Relaxed structures from a DFT study of an N dangling bond (backed by three Ga) near the interface of Si3N4 on the polar faces of GaN

They can include metastable forms and reference structures, such as a clean host or a free molecule. Learned potentials proposed many of the starting structures, and made any amorphous part.

A periodic cell (Ga150H41N292Si100, net moment 1 μB), relaxed in HSE06:
583
Lattice="11.0371 11.4701 0 -11.9201 11.4701 0 -0.2932 -0.2245 23.9293" pbc="T T T"
H -4.228 10.297 0.023
N -1.298 1.242 0.447
N -1.758 12.7 0.445
N 0.03 6.63 0.537
N -0.407 18.097 0.538
N -2.293 4.408 0.683
N -2.734 15.869 0.684
N 0.766 3.57 0.833
N 2.164 8.858 0.834
N -0.939 9.636 0.79
N -7.17 11.088 0.776
N 4.288 11.092 0.779
N -4.924 13.434 0.817
N 6.557 13.45 0.793
N -8.079 14.185 0.837
N 3.397 14.186 0.837
N 0.322 15.036 0.833
N -5.787 16.448 0.76
N 5.691 16.454 0.759
N 1.733 20.326 0.836
N -1.361 21.101 0.776
N 3.057 5.778 0.88
N -3.171 7.358 0.928
N -6.209 8.078 0.901
N 5.257 8.077 0.874
N -10.226 11.903 0.86
N 1.242 11.903 0.86
N 2.617 17.247 0.883
N -3.605 18.813 0.917
N -4.058 10.401 1.011
N 7.449 10.418 1.016
Ga 8.303 13.973 1.248
Ga -2.246 10.971 1.321
Ga 9.263 10.978 1.282
Ga -3.179 13.967 1.254
Ga -1.781 19.309 1.345
Ga 0.418 1.687 1.362
Ga -0.525 4.877 1.413
Ga 4.755 6.261 1.409
Ga 1.781 7.03 1.364
Ga -1.342 7.84 1.351
Ga 0.841 10.183 1.394
Ga 6.089 11.741 1.374
Ga -0.04 13.152 1.361
Ga -6.227 14.642 1.408
Ga 5.25 14.647 1.403
Ga -0.967 16.344 1.413
Ga 4.314 17.732 1.417
Ga 1.342 18.5 1.367
Ga 0.412 21.652 1.393
Ga 2.586 4.085 1.464
Ga -3.632 5.563 1.455
Ga 7.003 8.619 1.481
Ga -7.555 9.338 1.495
Ga 3.916 9.336 1.489
Ga -5.387 11.739 1.45
Ga -8.537 12.372 1.455
Ga 2.929 12.377 1.458
Ga 2.141 15.555 1.466
Ga -4.072 17.026 1.455
Ga -4.476 8.614 1.564
N 0.36 1.744 3.338
N -2.678 2.506 3.262
N -0.51 4.833 3.335
N -1.371 7.846 3.313
N -2.257 10.938 3.301
N 9.227 10.937 3.277
N -0.086 13.213 3.339
N -3.121 13.975 3.272
N -0.952 16.303 3.335
N -1.81 19.316 3.306
N 2.572 4.001 3.407
N -3.602 5.549 3.376
N 4.819 6.317 3.379
N 1.692 7.09 3.351
N 7.005 8.615 3.411
N -7.566 9.364 3.414
N 3.91 9.362 3.405
N 0.815 10.123 3.366
N -5.385 11.664 3.404
N 6.098 11.66 3.354
N -8.44 12.418 3.406
N 3.035 12.419 3.405
N -6.265 14.731 3.369
N 5.214 14.73 3.363
N 2.129 15.471 3.408
N -4.043 17.018 3.375
N 4.376 17.786 3.387
N 1.251 18.56 3.353
N 0.378 21.593 3.364
N -4.473 8.612 3.467
Ga 6.573 13.459 3.935
Ga 0.805 3.512 3.997
Ga -2.266 4.268 3.978
Ga 3.027 5.808 3.976
Ga -0.051 6.601 4.016
Ga -3.125 7.333 4.018
Ga 5.238 8.086 4.038
Ga 2.124 8.861 4.02
Ga -0.947 9.646 3.978
Ga -4.021 10.427 4.01
Ga 7.458 10.423 3.975
Ga 4.352 11.156 4.037
Ga -10.234 11.922 3.984
Ga 1.242 11.921 3.985
Ga -1.827 12.707 3.994
Ga 9.653 12.708 3.981
Ga -4.906 13.466 3.956
Ga -8.017 14.205 4.028
Ga 3.462 14.205 4.026
Ga 0.362 14.98 3.998
Ga -2.707 15.738 3.981
Ga -5.816 16.5 4.017
Ga 5.664 16.498 4.018
Ga 2.584 17.276 3.979
Ga -0.493 18.07 4.014
Ga -3.572 18.81 3.995
Ga 1.684 20.33 4.023
Ga -1.386 21.114 3.968
Ga -6.247 8.082 4.06
Ga -7.131 11.157 4.058
N -1.385 1.221 5.946
N -2.262 4.273 5.929
N 3.025 5.805 5.943
N -0.949 9.646 5.938
N 7.456 10.411 5.934
N -4.911 13.456 5.93
N 6.567 13.452 5.913
N -2.704 15.745 5.932
N 2.581 17.274 5.946
N -3.578 18.816 5.941
N -1.391 21.116 5.929
N 0.81 3.511 5.952
N -0.064 6.581 5.962
N -3.134 7.342 5.959
N -6.25 8.093 5.994
N 5.233 8.096 5.976
N -9.347 8.873 5.971
N 2.133 8.874 5.968
N -4.023 10.413 5.962
N -7.134 11.158 6.001
N 4.349 11.158 5.984
N -10.23 11.926 5.958
N 1.248 11.926 5.959
N -1.826 12.693 5.958
N -8.016 14.212 5.978
N 3.463 14.212 5.975
N 0.368 14.98 5.954
N -5.803 16.502 5.959
N 5.676 16.5 5.96
N -0.507 18.052 5.961
Ga 0.381 1.73 6.617
Ga -2.716 2.489 6.576
Ga 2.579 4.024 6.597
Ga -0.498 4.787 6.589
Ga -3.593 5.55 6.563
Ga 4.787 6.301 6.593
Ga 1.715 7.084 6.591
Ga -1.374 7.876 6.602
Ga -4.473 8.623 6.578
Ga 7.006 8.626 6.567
Ga -7.583 9.369 6.613
Ga 3.9 9.37 6.602
Ga -10.669 10.15 6.616
Ga 0.811 10.15 6.617
Ga -2.261 10.91 6.612
Ga 9.214 10.909 6.599
Ga -5.358 11.678 6.6
Ga 6.123 11.675 6.586
Ga -8.472 12.434 6.621
Ga 3.009 12.432 6.614
Ga -0.06 13.201 6.622
Ga -3.156 13.963 6.585
Ga -6.245 14.714 6.591
Ga 5.235 14.709 6.585
Ga 2.137 15.492 6.598
Ga -0.94 16.258 6.591
Ga -4.035 17.025 6.558
Ga 4.343 17.767 6.599
Ga 1.271 18.553 6.593
Ga -1.819 19.347 6.594
N -2.72 2.495 8.53
N -0.487 4.79 8.541
N -3.598 5.563 8.5
N -6.69 6.286 8.546
N 4.79 6.29 8.541
N 1.718 7.087 8.534
N -4.482 8.626 8.522
N 6.998 8.627 8.513
N 3.895 9.356 8.544
N -3.161 13.968 8.538
N -6.252 14.708 8.543
N 5.228 14.704 8.538
N -0.928 16.261 8.543
N -4.039 17.037 8.497
N 1.275 18.556 8.536
N -1.813 19.373 8.546
N 0.389 1.727 8.591
N 2.579 4.019 8.556
N -1.369 7.902 8.551
N -7.586 9.355 8.553
N -10.663 10.146 8.588
N 0.817 10.146 8.588
N -2.264 10.908 8.573
N 9.213 10.907 8.563
N -5.371 11.664 8.562
N 6.109 11.662 8.55
N -8.473 12.435 8.576
N 3.008 12.433 8.571
N -0.052 13.198 8.595
N 2.137 15.488 8.556
Ga -2.273 4.297 9.125
Ga -0.053 6.599 9.138
Ga -3.144 7.352 9.121
Ga -6.244 8.079 9.141
Ga 5.236 8.082 9.138
Ga -2.715 15.772 9.128
Ga -0.497 18.071 9.139
Ga -3.586 18.825 9.12
Ga -1.393 1.226 9.188
Ga 0.835 3.514 9.236
Ga -5.35 5.013 9.155
Ga 3.016 5.8 9.198
Ga -9.346 8.857 9.22
Ga 2.136 8.858 9.217
Ga -4.035 10.396 9.19
Ga 7.443 10.396 9.185
Ga -7.158 11.139 9.177
Ga 4.323 11.139 9.172
Ga -1.833 12.698 9.193
Ga -4.927 13.449 9.188
Ga 6.552 13.446 9.183
Ga -8.022 14.22 9.214
Ga 3.457 14.218 9.211
Ga 0.393 14.984 9.239
Ga -5.791 16.488 9.156
Ga 2.572 17.268 9.2
Ga -0.931 9.677 9.283
Ga -10.214 11.91 9.277
Ga 1.267 11.91 9.276
Ga -1.376 21.147 9.279
N -3.134 7.373 11.036
N -3.577 18.846 11.036
N -1.415 1.24 11.129
N -2.279 4.335 11.05
N -5.336 4.979 11.107
N 3.008 5.802 11.145
N -0.059 6.632 11.058
N -6.233 8.041 11.079
N 5.248 8.044 11.076
N -7.198 11.088 11.113
N 4.283 11.088 11.11
N -1.857 12.712 11.134
N -2.721 15.81 11.054
N -5.777 16.453 11.109
N 2.563 17.271 11.146
N -0.503 18.104 11.06
N 0.831 3.527 11.233
N -9.334 8.83 11.179
N 2.147 8.831 11.176
N -4.049 10.391 11.161
N 7.429 10.392 11.157
N -4.927 13.431 11.156
N 6.552 13.428 11.153
N -8.023 14.225 11.169
N 3.455 14.224 11.168
N 0.388 14.999 11.236
N -0.925 9.739 11.317
N -10.203 11.894 11.257
N 1.277 11.894 11.256
N -1.368 21.209 11.316
Ga -2.704 2.56 11.696
Ga -0.517 4.864 11.65
Ga -3.606 5.618 11.714
Ga -6.68 6.245 11.707
Ga 4.8 6.249 11.71
Ga -1.388 7.893 11.732
Ga -4.48 8.581 11.705
Ga 6.999 8.583 11.708
Ga -7.548 9.276 11.747
Ga 3.933 9.277 11.747
Ga -5.444 11.626 11.718
Ga 6.036 11.624 11.72
Ga -3.146 14.034 11.698
Ga -0.959 16.336 11.654
Ga -4.048 17.092 11.719
Ga -1.832 19.365 11.737
Ga 0.354 1.71 11.841
Ga 1.675 7.051 11.816
Ga -0.086 13.181 11.843
Ga -6.253 14.686 11.774
Ga 5.225 14.682 11.773
Ga 1.231 18.52 11.819
Ga 2.607 4.051 11.921
Ga -2.35 10.999 11.862
Ga 9.128 10.999 11.861
Ga -8.43 12.43 11.858
Ga 3.049 12.428 11.856
Ga 2.164 15.52 11.923
Ga -10.551 10.103 12.006
Ga 0.93 10.103 12.004
H 0.213 1.518 13.385
H -8.181 12.58 13.442
H 3.297 12.575 13.44
H -0.225 12.989 13.387
N -2.531 2.944 13.549
N -0.681 5.192 13.585
N -3.393 5.765 13.629
N -6.463 6.086 13.604
N 5.018 6.093 13.608
N -1.487 7.808 13.629
N -4.499 8.266 13.594
N 6.981 8.275 13.6
N -5.813 11.482 13.553
N 5.669 11.477 13.556
N -2.975 14.42 13.551
N -1.124 16.666 13.589
N -3.835 17.243 13.636
N -1.93 19.283 13.636
N 1.396 7.128 13.739
N -7.424 8.668 13.742
N 4.057 8.671 13.744
N 0.952 18.598 13.742
N 2.95 4.275 13.801
N 2.507 15.741 13.803
N -2.895 11.469 13.939
N 8.584 11.464 13.942
N -6.345 14.596 13.873
N 5.135 14.591 13.874
H -0.015 4.529 14.007
N -9.917 9.81 13.963
N 1.565 9.81 13.959
H -0.458 16.004 14.011
Si -2.322 4.565 14.076
Si -3.081 7.405 14.149
H -7.216 9.601 14.127
H 4.262 9.605 14.127
H -5.375 14.849 14.092
H 6.104 14.846 14.091
Si -2.766 16.041 14.081
Si -5.987 7.596 14.194
Si 5.495 7.603 14.202
Si -3.524 18.884 14.161
Si -0.222 6.83 14.263
Si -0.666 18.303 14.269
Si -7.368 16.111 14.362
Si 4.11 16.105 14.362
H 0.458 2.65 14.465
Si 2.381 8.333 14.482
H -2.157 10.974 14.488
H 9.323 10.97 14.489
H 0.013 14.124 14.466
Si 1.937 19.804 14.483
Si -4.518 11.18 14.624
Si 6.962 11.174 14.631
Si -6.312 12.805 14.587
Si 5.172 12.802 14.592
Si -3.079 13.186 14.715
Si 8.401 13.181 14.715
N 0.557 3.395 15.157
N 0.115 14.866 15.16
Si 2.178 3.909 15.272
Si -10.583 10.591 15.26
Si 0.898 10.593 15.254
N -4.658 12.844 15.289
N 6.824 12.84 15.293
Si 1.736 15.377 15.275
N -10.398 12.268 15.514
N 1.085 12.269 15.511
N -2.269 4.318 15.742
N -0.804 10.646 15.676
N -2.713 15.791 15.746
N -1.247 22.111 15.686
N -8.553 14.208 15.848
N -1.372 1.832 15.909
N -5.788 7.642 15.904
N 5.695 7.648 15.914
N -3.014 7.849 15.856
N -4.891 10.17 15.925
N 6.592 10.174 15.942
N -7.261 11.934 15.904
N 4.223 11.934 15.91
N -1.814 13.305 15.908
N 2.927 14.208 15.851
N -3.457 19.325 15.871
N -0.394 6.779 16.012
N -0.837 18.252 16.02
N -7.221 16.298 16.094
N 4.26 16.295 16.093
Si -0.86 3.456 16.171
N -8.676 8.037 16.172
N 2.805 8.038 16.172
Si -1.304 14.928 16.174
Si -0.097 0.798 16.288
Si -0.536 12.272 16.281
Si -8.898 12.646 16.281
Si 2.585 12.645 16.281
H -2.432 5.104 16.355
N 1.947 5.251 16.405
Si -4.444 8.583 16.436
H -2.876 16.576 16.36
N 1.505 16.72 16.409
Si 7.036 8.589 16.463
Si -1.676 7.576 16.896
Si -7.104 7.924 16.9
Si 4.376 7.927 16.906
N -10.192 10.021 16.9
N 1.286 10.02 16.893
Si -6.207 10.862 16.917
Si 5.276 10.864 16.932
Si -2.117 19.049 16.908
Si -7.391 14.807 16.986
Si 4.092 14.804 16.988
H -5.512 13.516 17.067
H 5.972 13.512 17.078
Si 3.441 5.391 17.208
Si 0.489 5.746 17.154
Si 3.001 16.858 17.208
Si 0.047 17.218 17.16
Si -0.365 10.193 17.296
Si -0.806 21.663 17.306
N -7.234 9.573 17.522
N 4.242 9.576 17.526
N -0.411 4.208 17.613
Si -8.967 9.159 17.6
Si 2.51 9.16 17.598
N -0.854 15.682 17.616
N -6.238 13.819 17.72
N 5.243 13.815 17.727
H -4.67 6.046 17.843
N -1.18 8.909 17.933
N -9.33 12.823 17.927
N 2.149 12.82 17.926
H -5.112 17.525 17.856
N -1.619 20.38 17.948
N -0.144 0.31 18.01
N -0.585 11.78 18.002
N -2.08 6.426 18.089
N 4.06 6.696 18.106
N -4.397 8.765 18.15
N -2.522 17.902 18.104
N 3.621 18.164 18.102
N 3.495 3.999 18.206
N 7.075 8.772 18.181
N -5.079 11.586 18.173
N 6.4 11.582 18.2
N 3.058 15.468 18.207
H -9.876 12.082 18.337
H 1.598 12.082 18.335
N 0.601 6.744 18.585
N 0.157 18.216 18.593
H -3.179 13.612 18.68
H 8.296 13.608 18.69
Si -3.55 5.988 18.797
Si -3.992 17.462 18.81
Si -4.113 10.357 18.875
Si 7.36 10.359 18.926
Si -9.246 14.194 18.941
Si 2.239 14.191 18.941
N -1.827 2.205 19.125
Si -1.417 3.886 19.051
N -2.267 13.677 19.119
Si -1.859 15.36 19.053
Si -6.022 12.743 19.152
Si 5.454 12.743 19.167
N -3.123 4.423 19.34
N -9.367 8.842 19.335
N 2.107 8.842 19.331
N -3.564 15.894 19.343
Si -1.113 0.681 19.426
Si -0.912 6.509 19.374
Si -1.555 12.152 19.418
Si -1.354 17.985 19.389
N -2.503 10.67 19.493
N 8.979 10.672 19.513
Si -1.374 9.293 19.633
Si -1.815 20.766 19.648
Si -4.977 8.121 19.715
Si 6.504 8.123 19.748
Si 4.275 6.273 19.826
Si 3.836 17.743 19.823
Si 1.601 7.261 19.934
Si 1.162 18.732 19.937
N 1.303 3.025 19.97
N -6.943 11.397 19.953
N 4.542 11.387 19.973
N 0.871 14.497 19.971
N -0.547 4.974 20.075
N 3.392 13.746 20.111
N -8.1 13.755 20.119
N -0.986 16.444 20.079
N -3.981 6.856 20.247
N -6.494 16.368 20.179
N 4.985 16.368 20.179
N 2.561 5.856 20.27
N -1.585 7.771 20.314
N -6.583 7.921 20.268
N 4.892 7.918 20.283
N -4.838 9.749 20.314
N 2.124 17.327 20.269
N -4.423 18.32 20.266
N -2.033 19.245 20.334
Si -4.367 4.044 20.44
N 6.653 9.741 20.376
N -5.522 13.944 20.363
N 5.962 13.946 20.372
Si -4.809 15.51 20.439
N -9.781 11.786 20.506
N 1.698 11.785 20.501
Si 1.126 4.654 20.611
N -0.03 9.887 20.581
Si -9.758 10.059 20.576
Si 1.714 10.058 20.571
Si 0.689 16.124 20.612
N -0.466 21.355 20.593
Si -6.695 9.736 20.799
Si 4.784 9.729 20.822
Si -8.147 12.195 20.801
Si 3.331 12.19 20.804
Si -7.023 14.828 20.757
Si 4.459 14.827 20.759
N -0.489 0.93 21.145
Si 1.131 1.597 21.056
H -0.387 10.699 21.096
N -0.928 12.401 21.136
Si 0.691 13.066 21.052
H -0.821 22.169 21.107
Si -2.788 7.368 21.467
N 0.693 7.358 21.545
H 0.147 8.217 21.495
Si -3.232 18.827 21.489
N 0.254 18.825 21.547
H -0.29 19.685 21.5
N -8.336 9.884 21.668
N 3.126 9.879 21.672
Si -4.215 10.087 21.912
Si 7.228 10.06 22.032
N -4.116 4.304 22.175
N -3.547 11.743 22.152
N 7.926 11.72 22.214
N -4.554 15.763 22.176
N 0.771 4.826 22.32
N -3.28 8.737 22.32
N 0.337 16.293 22.321
N -1.934 6.023 22.359
N 8.178 8.7 22.378
N -5.946 10.143 22.398
N 5.502 10.123 22.441
N -7.402 15.096 22.414
N 4.074 15.096 22.414
N -2.37 17.481 22.363
Si -1.669 1.249 22.516
N 1.676 2.299 22.539
N -1.359 3.028 22.525
H -4.349 12.286 22.487
N -7.846 12.403 22.475
N 3.623 12.401 22.479
Si -2.11 12.72 22.505
N 1.233 13.765 22.538
N -1.796 14.494 22.525
H -5.998 6.113 22.561
H 5.494 6.109 22.562
Si -0.169 6.231 22.64
H 7.135 12.273 22.56
Si -0.606 17.695 22.643
Si -2.509 4.393 22.837
Si -2.948 15.855 22.839
Si -6.132 16.183 22.939
Si 5.342 16.187 22.938
Si 0.378 3.349 23.041
Si -7.423 10.824 22.955
Si 4.024 10.817 22.962
Si -8.492 13.871 23.045
Si 2.982 13.87 23.046
Si -0.061 14.816 23.041
H 1.924 8.634 23.743
H -1.302 9.396 23.701
H 1.496 20.103 23.746
H -1.713 20.854 23.687
H -3.514 7.294 23.849
H -6.461 7.908 23.812
H 4.979 7.905 23.785
H -3.934 18.738 23.836
